Relaxed structures: F-43m AlP(110) on Ia-3 Ho2O3(110)

4 cells of AlP(110) on 1 of Ho2O3(110), with [1-11] along [1-1-1]; the film is strained by −3.9% and −3.9% in the plane and +2.6% along its normal. The learned potential PET-MAD placed the film on the substrate, for up to three pairs of terminations. DFT then relaxed up to 6 Å on each side of the interface, with the rest of the substrate held and the rest of the film rigid, and the same atoms of each slab alone.

The interface (40 Al, 40 Ho, 60 O and 40 P atoms), relaxed in r2SCAN+rVV10:
180
Lattice="9.0931 0 0 -3.031 8.573 0 0 0 50.4" pbc="T T F"
O 0.842 4.227 6.638
O 3.809 2.333 6.696
Ho 4.295 0.214 6.816
O 6.609 5.887 6.849
O 2.426 6.913 6.884
Ho 1.524 2.198 6.999
Ho 4.576 6.478 7.037
O -0.674 1.921 7.206
Ho -1.246 4.128 7.187
O 2.256 0.013 7.251
Ho 1.705 5.299 8.358
O 4.006 5.184 8.636
O 5.21 7.761 8.607
O 5.203 0.79 8.66
Ho -1.695 7.21 8.682
Ho 4.366 2.966 8.751
O 2.053 3.067 8.928
O 6.547 3.356 8.904
O -0.467 5.348 8.898
Ho 7.418 1.241 9.011
O -0.733 8.477 10.322
O 2.029 6.371 10.395
Ho 4.343 6.563 10.438
O -0.46 2.288 10.589
Ho -1.501 4.295 10.661
O 6.536 6.288 10.727
Ho 1.511 8.571 10.672
Ho 1.721 2.015 10.889
O 4.027 2.207 10.884
O 6.798 0.069 10.986
Ho -1.319 7.362 12.299
O 6.531 3.208 12.374
O 4.023 5.537 12.384
Ho 7.774 1.349 12.54
O -0.469 5.212 12.463
Ho 1.712 5.636 12.54
O 2.039 3.439 12.617
O 0.848 0.797 12.705
O 0.848 7.782 12.695
Ho 4.35 3.354 12.78
O 3.879 8.567 14.075
Ho 7.381 4.426 14.155
O -2.309 6.666 14.163
O 3.753 1.824 14.308
Ho 1.515 2.143 14.396
Ho 4.546 6.43 14.396
O -0.722 2.463 14.484
O 2.309 6.194 14.628
Ho 1.712 8.434 14.636
O 5.214 4.292 14.716
Ho 7.774 0.933 16.011
O 2.183 3.49 16.087
O -0.848 5.078 16.097
O 0.992 0.848 16.175
Ho 4.35 2.937 16.252
Ho -1.712 7.223 16.252
O 0.468 7.648 16.329
O 5.593 1.078 16.417
O 5.07 7.323 16.407
Ho 1.319 5.497 16.493
O 5.34 4.203 17.788
O 8.101 2.098 17.876
Ho 1.319 2.282 17.867
O 2.563 6.57 18.02
Ho 4.546 0 18.108
Ho -1.516 4.287 18.108
O 3.5 2.003 18.196
Ho 4.743 6.291 18.349
O -2.039 6.475 18.341
O 0.722 4.37 18.429
O 1.002 1.251 19.817
Ho 4.733 3.068 19.774
O 0.454 7.517 19.827
O 5.575 0.918 19.928
Ho 7.762 1.331 19.93
Ho 1.697 5.637 19.96
O 5.066 7.722 20.015
O 6.942 3.49 20.078
O 3.857 5.103 20.091
Ho -1.742 7.646 20.189
O 0.807 4.262 21.536
Ho 4.276 0.141 21.616
O 3.656 2.286 21.567
O 6.734 6.124 21.756
Ho 4.466 6.404 21.812
Ho 1.484 2.116 21.859
O 2.261 6.812 21.9
O 8.425 1.692 22.027
Ho -1.399 4.128 22.022
O -0.918 8.507 22.177
O 6.279 2.916 22.935
O 3.752 4.879 23.01
Ho 1.69 5.211 23.391
Ho -1.79 7.19 23.637
Ho 7.206 1.119 23.684
Ho 4.311 2.989 23.68
O 5.009 0.743 23.874
O 5.113 7.562 23.906
O 1.991 3.031 23.968
O -0.656 5.322 24.009
Al 4.561 0.147 25.519
Al 4.624 6.75 25.508
P 2.281 0.212 25.625
Al 1.574 2.395 25.587
Al -1.255 4.625 25.593
P 5.529 4.639 25.618
P -0.698 2.405 25.693
P 2.344 6.61 25.655
P 5.368 1.35 27.462
P 2.427 3.484 27.526
P 5.392 7.78 27.532
Al 4.761 3.606 27.571
P -0.604 5.659 27.603
Al -1.386 7.84 27.65
Al 7.679 1.39 27.661
Al 1.702 5.681 27.675
Al 4.704 0.37 29.533
P 2.394 0.296 29.604
P -0.632 2.435 29.597
Al 1.69 2.494 29.55
Al -1.359 4.629 29.575
P 5.424 4.57 29.596
P 2.411 6.746 29.618
Al 4.717 6.775 29.558
P 5.424 1.36 31.569
Al 7.73 1.407 31.57
P 2.392 3.503 31.569
Al 4.699 3.551 31.57
P -0.638 5.646 31.569
Al 1.668 5.694 31.57
Al -1.363 7.837 31.57
P 5.424 7.79 31.569
P 2.393 0.288 33.552
Al 4.699 0.336 33.553
P -0.638 2.432 33.552
Al 1.668 2.479 33.553
Al -1.363 4.622 33.553
P 5.424 4.575 33.552
P 2.393 6.718 33.552
Al 4.699 6.766 33.553
P 5.424 1.36 35.535
Al 7.73 1.407 35.535
P 2.392 3.503 35.535
Al 4.699 3.551 35.535
P -0.638 5.646 35.535
Al 1.668 5.694 35.535
Al -1.363 7.837 35.535
P 5.424 7.79 35.535
P 2.393 0.288 37.517
Al 4.699 0.336 37.518
P -0.638 2.432 37.517
Al 1.668 2.479 37.518
Al -1.363 4.622 37.518
P 5.424 4.575 37.517
P 2.393 6.718 37.517
Al 4.699 6.766 37.518
P 5.406 1.338 39.52
Al 7.717 1.39 39.467
P 2.375 3.481 39.52
Al 4.686 3.533 39.467
P -0.656 5.624 39.52
Al 1.655 5.677 39.467
Al -1.376 7.82 39.467
P 5.406 7.768 39.52
P 2.394 0.291 41.438
P -0.637 2.434 41.438
P 5.426 4.577 41.438
P 2.395 6.72 41.438
Al 4.707 0.345 41.573
Al 1.677 2.489 41.573
Al -1.355 4.632 41.573
Al 4.707 6.775 41.573
Al 7.491 1.073 43.035
Al 4.46 3.216 43.035
Al 1.429 5.359 43.035
Al -1.602 7.503 43.035
P 5.32 1.217 43.684
P 2.289 3.361 43.684
P -0.742 5.504 43.684
P 5.32 7.647 43.684

The strained slab of F-43m AlP(110) alone (40 Al and 40 P atoms), relaxed in r2SCAN+rVV10:
80
Lattice="9.0931 0 0 -3.031 8.573 0 0 0 32" pbc="T T F"
P 2.3 0.139 6.835
P -0.73 2.283 6.835
P 5.332 4.426 6.835
P 2.3 6.569 6.834
Al 4.482 0.01 7.471
Al 1.451 2.153 7.471
Al 7.513 4.296 7.471
Al 4.482 6.439 7.471
Al 7.753 1.42 8.948
Al 4.722 3.563 8.948
Al 1.691 5.707 8.948
Al -1.34 7.85 8.948
P 5.438 1.36 9.082
P 2.407 3.504 9.083
P -0.624 5.647 9.083
P 5.438 7.79 9.082
P 2.386 0.26 11.007
P -0.645 2.403 11.007
P 5.417 4.546 11.007
P 2.386 6.69 11.007
Al 4.702 0.321 11.062
Al 1.671 2.464 11.062
Al -1.36 4.607 11.062
Al 4.702 6.75 11.062
P 5.436 1.358 13.024
Al 7.742 1.405 13.024
P 2.404 3.501 13.024
Al 4.711 3.548 13.024
P -0.627 5.644 13.024
Al 1.68 5.692 13.024
Al -1.351 7.835 13.024
P 5.436 7.787 13.024
P 2.404 0.286 15.006
Al 4.711 0.334 15.007
P -0.627 2.429 15.006
Al 1.68 2.477 15.007
Al -1.351 4.62 15.007
P 5.435 4.573 15.006
P 2.404 6.716 15.006
Al 4.711 6.763 15.007
P 5.436 1.358 16.989
Al 7.742 1.405 16.99
P 2.404 3.501 16.989
Al 4.711 3.548 16.99
P -0.627 5.644 16.989
Al 1.68 5.692 16.99
Al -1.351 7.835 16.99
P 5.436 7.787 16.989
P 2.404 0.286 18.972
Al 4.711 0.334 18.972
P -0.627 2.429 18.972
Al 1.68 2.477 18.972
Al -1.351 4.62 18.972
P 5.435 4.573 18.972
P 2.404 6.716 18.972
Al 4.711 6.763 18.972
Al 7.729 1.388 20.922
Al 4.698 3.531 20.922
Al 1.667 5.674 20.922
Al -1.364 7.818 20.922
P 5.418 1.336 20.975
P 2.387 3.479 20.975
P -0.644 5.622 20.975
P 5.418 7.765 20.975
P 2.406 0.288 22.892
P -0.625 2.432 22.892
P 5.437 4.575 22.892
P 2.406 6.718 22.892
Al 4.719 0.343 23.028
Al 1.688 2.486 23.028
Al -1.343 4.63 23.028
Al 4.719 6.773 23.028
Al 7.503 1.07 24.49
Al 4.472 3.214 24.49
Al 1.441 5.357 24.49
Al -1.59 7.5 24.49
P 5.332 1.215 25.138
P 2.301 3.358 25.138
P -0.73 5.502 25.138
P 5.332 7.645 25.138

The interface (40 Al, 40 Ho, 60 O and 40 P atoms), relaxed in r2SCAN+rVV10:
180
Lattice="9.0931 0 0 -3.031 8.573 0 0 0 50.4" pbc="T T F"
O 5.105 0.793 6.614
Ho 1.711 5.082 6.644
O 5.371 7.931 6.612
O 3.893 5.097 6.68
Ho 4.335 2.896 6.848
O -0.445 5.47 6.813
O 2.014 3.032 6.94
Ho -1.734 7.216 6.873
Ho 7.255 1.172 7.037
O 6.44 3.249 7.008
Ho 4.357 6.539 8.243
O -0.756 8.485 8.261
O 2.009 6.332 8.378
O -0.491 2.248 8.54
Ho -1.49 4.251 8.507
Ho 1.489 8.553 8.574
O 6.551 6.285 8.653
O 6.746 0.083 8.904
Ho 1.673 2.008 8.864
O 3.996 2.173 8.888
O 6.543 3.222 10.327
O 4.045 5.572 10.304
Ho -1.327 7.343 10.276
O -0.474 5.216 10.408
Ho 7.751 1.348 10.489
Ho 1.716 5.638 10.507
O 2.035 3.442 10.582
O 0.832 7.784 10.648
O 0.839 0.787 10.667
Ho 4.363 3.365 10.73
Ho 7.381 4.426 12.133
O -2.309 6.666 12.142
O 3.879 8.567 12.053
O 3.753 1.824 12.286
Ho 1.515 2.143 12.374
Ho 4.546 6.43 12.374
O -0.722 2.463 12.462
O 2.309 6.194 12.607
Ho 1.712 8.434 12.615
O 5.214 4.292 12.695
Ho 7.774 0.933 13.99
O 2.183 3.49 14.065
O -0.848 5.078 14.075
O 0.992 0.848 14.153
Ho 4.35 2.937 14.23
Ho -1.712 7.223 14.23
O 0.468 7.648 14.307
O 5.593 1.078 14.395
O 5.07 7.323 14.386
Ho 1.319 5.497 14.471
Ho 1.319 2.282 15.846
O 5.34 4.203 15.766
O 8.101 2.098 15.854
O 2.563 6.57 15.998
Ho 4.546 0 16.086
Ho -1.516 4.287 16.086
O 3.5 2.003 16.174
Ho 4.743 6.291 16.327
O -2.039 6.475 16.319
O 0.722 4.37 16.407
Ho 4.743 3.076 17.702
O 0.992 1.25 17.787
O 0.468 7.495 17.777
O 5.593 0.925 17.865
Ho 7.774 1.349 17.942
Ho 1.712 5.636 17.942
O 5.07 7.725 18.02
O 6.91 3.495 18.098
O 3.879 5.083 18.108
Ho -1.712 7.64 18.183
O 0.823 4.258 19.459
Ho 4.356 0.138 19.571
O 3.766 2.376 19.591
O 6.782 6.115 19.724
Ho 1.512 2.122 19.817
Ho 4.553 6.432 19.801
O 2.327 6.749 19.836
O 8.338 1.883 20.046
Ho -1.322 4.143 20.034
O -0.862 8.55 20.078
Ho 1.739 5.217 21.369
O 5.231 0.844 21.538
O 4.081 5.114 21.551
O 5.212 7.75 21.596
Ho 4.341 2.926 21.696
Ho -1.704 7.249 21.679
O 2.122 3.053 21.789
O 6.526 3.407 21.795
O -0.473 5.402 21.813
Ho 7.414 1.221 21.965
O 2.355 0.124 22.863
O 2.164 6.595 22.898
O -0.323 2.473 23.099
Ho 4.282 6.548 23.27
Ho -1.457 4.263 23.408
Ho 1.445 8.484 23.446
Ho 1.69 1.936 23.645
O 6.534 6.232 23.9
O 6.724 0.055 23.976
O 3.934 2.138 23.951
P 3.465 4.927 25.52
Al -2.023 6.93 25.482
Al 7.234 0.679 25.567
Al 4.335 2.787 25.566
P 6.605 2.892 25.646
P 0.305 6.989 25.588
P 0.42 0.564 25.707
Al 1.322 5.087 26.204
P 3.456 1.681 27.521
P 3.38 8.091 27.52
Al 4.139 5.893 27.608
P 6.441 5.951 27.573
Al 1.053 8.02 27.603
Al 1.145 1.51 27.672
Al 7.141 3.762 27.702
P 0.376 3.711 27.756
Al 7.132 0.481 29.571
Al 4.119 2.643 29.59
P 6.429 2.688 29.648
P 3.428 4.862 29.607
Al -1.951 6.934 29.602
P 0.367 7.015 29.616
P 0.361 0.552 29.652
Al 1.123 4.828 29.678
Al 1.097 1.588 31.612
P 3.404 1.635 31.611
Al 7.159 3.732 31.612
P 0.373 3.779 31.611
Al 4.128 5.875 31.612
P 6.435 5.922 31.611
Al 1.097 8.018 31.612
P 3.404 8.065 31.611
Al 7.159 0.517 33.595
P 0.373 0.564 33.594
Al 4.128 2.66 33.595
P 6.435 2.707 33.594
Al 1.097 4.803 33.595
P 3.404 4.85 33.594
Al -1.934 6.947 33.595
P 0.373 6.994 33.594
Al 1.097 1.588 35.578
P 3.404 1.635 35.577
Al 7.159 3.732 35.578
P 0.373 3.779 35.577
Al 4.128 5.875 35.578
P 6.435 5.922 35.577
Al 1.097 8.018 35.578
P 3.404 8.065 35.577
Al 7.159 0.517 37.56
P 0.373 0.564 37.559
Al 4.128 2.66 37.56
P 6.435 2.707 37.559
Al 1.097 4.803 37.56
P 3.404 4.85 37.559
Al -1.934 6.947 37.56
P 0.373 6.994 37.559
Al 1.109 1.606 39.51
Al 7.171 3.749 39.51
Al 4.14 5.893 39.51
Al 1.109 8.036 39.51
P 3.419 1.659 39.562
P 0.388 3.802 39.562
P 6.45 5.946 39.562
P 3.419 8.089 39.562
P 0.372 0.561 41.48
P 6.434 2.704 41.48
P 3.403 4.848 41.48
P 0.372 6.991 41.48
Al 7.153 0.506 41.616
Al 4.122 2.649 41.616
Al 1.091 4.792 41.616
Al -1.94 6.935 41.616
Al 1.333 1.925 43.078
Al 7.395 4.068 43.078
Al 4.364 6.212 43.078
Al 1.333 8.355 43.078
P 3.504 1.78 43.726
P 0.473 3.924 43.726
P 6.535 6.067 43.726
P 3.504 8.21 43.726
